Relaxed crystal structures

EuAgBi (P63/mmc), relaxed in r2SCAN+rVV10:
{"group": "P6_3/mmc", "cell": {"a": 4.874, "c": 8.092}, "sites": [["Eu", "2a", 0, 0, 0], ["Ag", "2c", "1/3", "2/3", 0.25], ["Bi", "2d", "1/3", "2/3", 0.75]]}

LiLaBi (P63/mmc), relaxed in r2SCAN+rVV10:
{"group": "P6_3/mmc", "cell": {"a": 4.747, "c": 8.299}, "sites": [["La", "2a", 0, 0, 0], ["Li", "2c", "1/3", "2/3", 0.25], ["Bi", "2d", "1/3", "2/3", 0.75]]}

LaNiBi (P63/mmc), relaxed in PBE:
{"group": "P6_3/mmc", "cell": {"a": 4.56, "c": 8.424}, "sites": [["La", "2a", 0, 0, 0], ["Ni", "2c", "1/3", "2/3", 0.25], ["Bi", "2d", "1/3", "2/3", 0.75]]}

Ba2Bi (P63/mmc), relaxed in PBE:
{"group": "P6_3/mmc", "cell": {"a": 6.147, "c": 7.782}, "sites": [["Ba", "2a", 0, 0, 0], ["Ba", "2c", "1/3", "2/3", 0.25], ["Bi", "2d", "1/3", "2/3", 0.75]]}

LaAuBi (P63/mmc), relaxed in PBE:
{"group": "P6_3/mmc", "cell": {"a": 4.976, "c": 7.928}, "sites": [["La", "2a", 0, 0, 0], ["Au", "2c", "1/3", "2/3", 0.25], ["Bi", "2d", "1/3", "2/3", 0.75]]}

LiScBi (P63/mmc), relaxed in PBE:
{"group": "P6_3/mmc", "cell": {"a": 4.775, "c": 6.509}, "sites": [["Sc", "2a", 0, 0, 0], ["Li", "2c", "1/3", "2/3", 0.25], ["Bi", "2d", "1/3", "2/3", 0.75]]}

CaNiBi (P63/mmc), relaxed in r2SCAN+rVV10:
{"group": "P6_3/mmc", "cell": {"a": 4.399, "c": 8.47}, "sites": [["Ca", "2a", 0, 0, 0], ["Ni", "2c", "1/3", "2/3", 0.25], ["Bi", "2d", "1/3", "2/3", 0.75]]}

LaNiBi (P63/mmc), relaxed in r2SCAN+rVV10:
{"group": "P6_3/mmc", "cell": {"a": 4.505, "c": 8.407}, "sites": [["La", "2a", 0, 0, 0], ["Ni", "2c", "1/3", "2/3", 0.25], ["Bi", "2d", "1/3", "2/3", 0.75]]}

CeNiBi (P63/mmc), relaxed in r2SCAN+rVV10:
{"group": "P6_3/mmc", "cell": {"a": 4.493, "c": 8.164}, "sites": [["Ce", "2a", 0, 0, 0], ["Ni", "2c", "1/3", "2/3", 0.25], ["Bi", "2d", "1/3", "2/3", 0.75]]}
